Relaxed structures from a DFT study of NiF adsorbed on Ni/Si-terminated NiSi(010) (axes b < a < c)

They can include metastable forms and reference structures, such as a clean host or a free molecule. Learned potentials proposed many of the starting structures, and made any amorphous part.

A slab (FNi41Si40), relaxed in rev-vdW-DF2 with the first 32 atoms held:
82
Lattice="11.2008 0 0 -5.6004 10.3126 0 0 0 22.5" pbc="T T F"
Ni 1.742 0.04 6
Ni 7.342 0.04 6
Si -0.473 0.931 6
Si 5.128 0.931 6
Ni 1.058 2.618 6
Ni 6.659 2.618 6
Si 3.273 3.509 6
Si 8.873 3.509 6
Ni 1.742 5.196 6
Ni 7.343 5.196 6
Si -0.473 6.087 6
Si 5.128 6.087 6
Ni 1.058 7.774 6
Ni 6.659 7.774 6
Si -2.328 8.666 6
Si 3.273 8.666 6
Si 2.328 1.647 7.682
Si 7.928 1.647 7.682
Ni -1.058 2.538 7.682
Ni 4.542 2.538 7.682
Si 0.473 4.225 7.682
Si 6.073 4.225 7.682
Ni -1.742 5.117 7.682
Ni 3.858 5.117 7.682
Si -3.273 6.803 7.682
Si 2.328 6.803 7.682
Ni -1.058 7.695 7.682
Ni 4.542 7.695 7.682
Si 0.473 9.382 7.682
Si 6.073 9.382 7.682
Ni -1.742 10.273 7.682
Ni 3.858 10.273 7.682
Si -0.464 0.948 9.341
Ni 1.058 2.629 9.349
Ni 6.646 2.625 9.348
Si 3.249 3.525 9.325
Si 8.857 3.517 9.336
Ni 7.352 5.212 9.337
Si 5.141 6.091 9.341
Si 3.242 8.667 9.341
Ni 1.75 0.043 9.375
Ni 7.33 0.048 9.38
Si 5.129 0.902 9.379
Ni 1.742 5.221 9.365
Si -0.468 6.11 9.351
Ni 1.049 7.786 9.354
Ni 6.664 7.791 9.368
Si -2.313 8.681 9.375
Si 2.356 1.649 11.033
Si 7.92 1.676 11.042
Ni -1.087 2.557 11.008
Ni 4.537 2.561 10.968
Si 0.485 4.198 11.02
Si 6.065 4.247 11.004
Ni -1.719 5.122 11.009
Ni 3.87 5.112 11.015
Si -3.281 6.781 11.045
Ni 4.51 7.688 10.983
Si 6.011 9.398 11.015
Ni 3.837 10.306 10.989
Si 2.318 6.824 11.083
Ni -1.088 7.659 11.077
Si 0.502 9.3 11.076
Ni -1.715 10.266 11.106
Ni 6.549 7.792 12.53
Ni 1.654 0.107 12.558
Ni 7.334 0.099 12.572
Ni 1.06 2.637 12.569
Ni 6.7 2.733 12.579
Ni 1.792 5.165 12.572
Ni 7.322 5.229 12.584
Si -0.317 5.977 12.634
Si -0.472 0.938 12.672
Si 3.239 3.405 12.724
Si 8.845 3.524 12.696
Si 5.159 6.021 12.68
Si -2.595 8.632 12.671
Si 3.297 8.707 12.661
Si 5.11 1.207 12.785
Ni 1.205 7.761 12.803
Ni -0.598 9.383 13.192
F 0.257 8.336 14.514

A slab (FNi41Si40), relaxed in rev-vdW-DF2 with the first 32 atoms held:
82
Lattice="11.2008 0 0 -5.6004 10.3126 0 0 0 22.5" pbc="T T F"
Ni 1.742 0.04 6
Ni 7.342 0.04 6
Si -0.473 0.931 6
Si 5.128 0.931 6
Ni 1.058 2.618 6
Ni 6.659 2.618 6
Si 3.273 3.509 6
Si 8.873 3.509 6
Ni 1.742 5.196 6
Ni 7.343 5.196 6
Si -0.473 6.087 6
Si 5.128 6.087 6
Ni 1.058 7.774 6
Ni 6.659 7.774 6
Si -2.328 8.666 6
Si 3.273 8.666 6
Si 2.328 1.647 7.682
Si 7.928 1.647 7.682
Ni -1.058 2.538 7.682
Ni 4.542 2.538 7.682
Si 0.473 4.225 7.682
Si 6.073 4.225 7.682
Ni -1.742 5.117 7.682
Ni 3.858 5.117 7.682
Si -3.273 6.803 7.682
Si 2.328 6.803 7.682
Ni -1.058 7.695 7.682
Ni 4.542 7.695 7.682
Si 0.473 9.382 7.682
Si 6.073 9.382 7.682
Ni -1.742 10.273 7.682
Ni 3.858 10.273 7.682
Si -0.456 0.94 9.329
Ni 1.065 2.63 9.335
Ni 6.639 2.622 9.344
Si 3.273 3.516 9.346
Si 8.84 3.522 9.325
Ni 1.749 5.207 9.348
Si 5.153 6.089 9.343
Si 3.247 8.673 9.329
Ni 1.76 0.041 9.368
Ni 7.323 0.047 9.358
Si 5.11 0.915 9.382
Ni 7.352 5.214 9.355
Si -0.478 6.125 9.367
Ni 1.052 7.792 9.363
Ni 6.678 7.79 9.386
Si -2.295 8.678 9.402
Si 2.347 1.651 11.024
Si 7.923 1.664 11.025
Ni 4.542 2.539 11.025
Ni -1.088 2.556 10.95
Si 0.461 4.216 10.995
Si 6.084 4.213 11.037
Ni -1.716 5.124 11.025
Ni 3.894 5.106 11.017
Si 2.364 6.786 11.012
Ni 4.528 7.693 10.978
Si 5.99 9.423 10.993
Ni 3.834 10.29 10.973
Si -3.244 6.8 11.059
Ni -1.092 7.705 11.127
Si 0.484 9.362 11.081
Ni -1.723 10.268 11.152
Ni 1.588 0.147 12.528
Ni 1.028 2.649 12.539
Ni 1.776 5.181 12.526
Ni 6.611 7.853 12.49
Ni 7.391 0.087 12.595
Ni 6.705 2.677 12.601
Ni 7.355 5.227 12.58
Si 5.227 6.077 12.629
Ni 1.128 7.764 12.576
Si 3.215 8.625 12.635
Si 5.267 0.956 12.67
Si 10.656 0.98 12.679
Si 3.195 3.447 12.67
Si 8.853 3.484 12.679
Si -0.34 5.941 12.693
Si -2.537 8.783 12.831
Ni -0.899 7.641 13.857
F -2.144 9.05 14.549
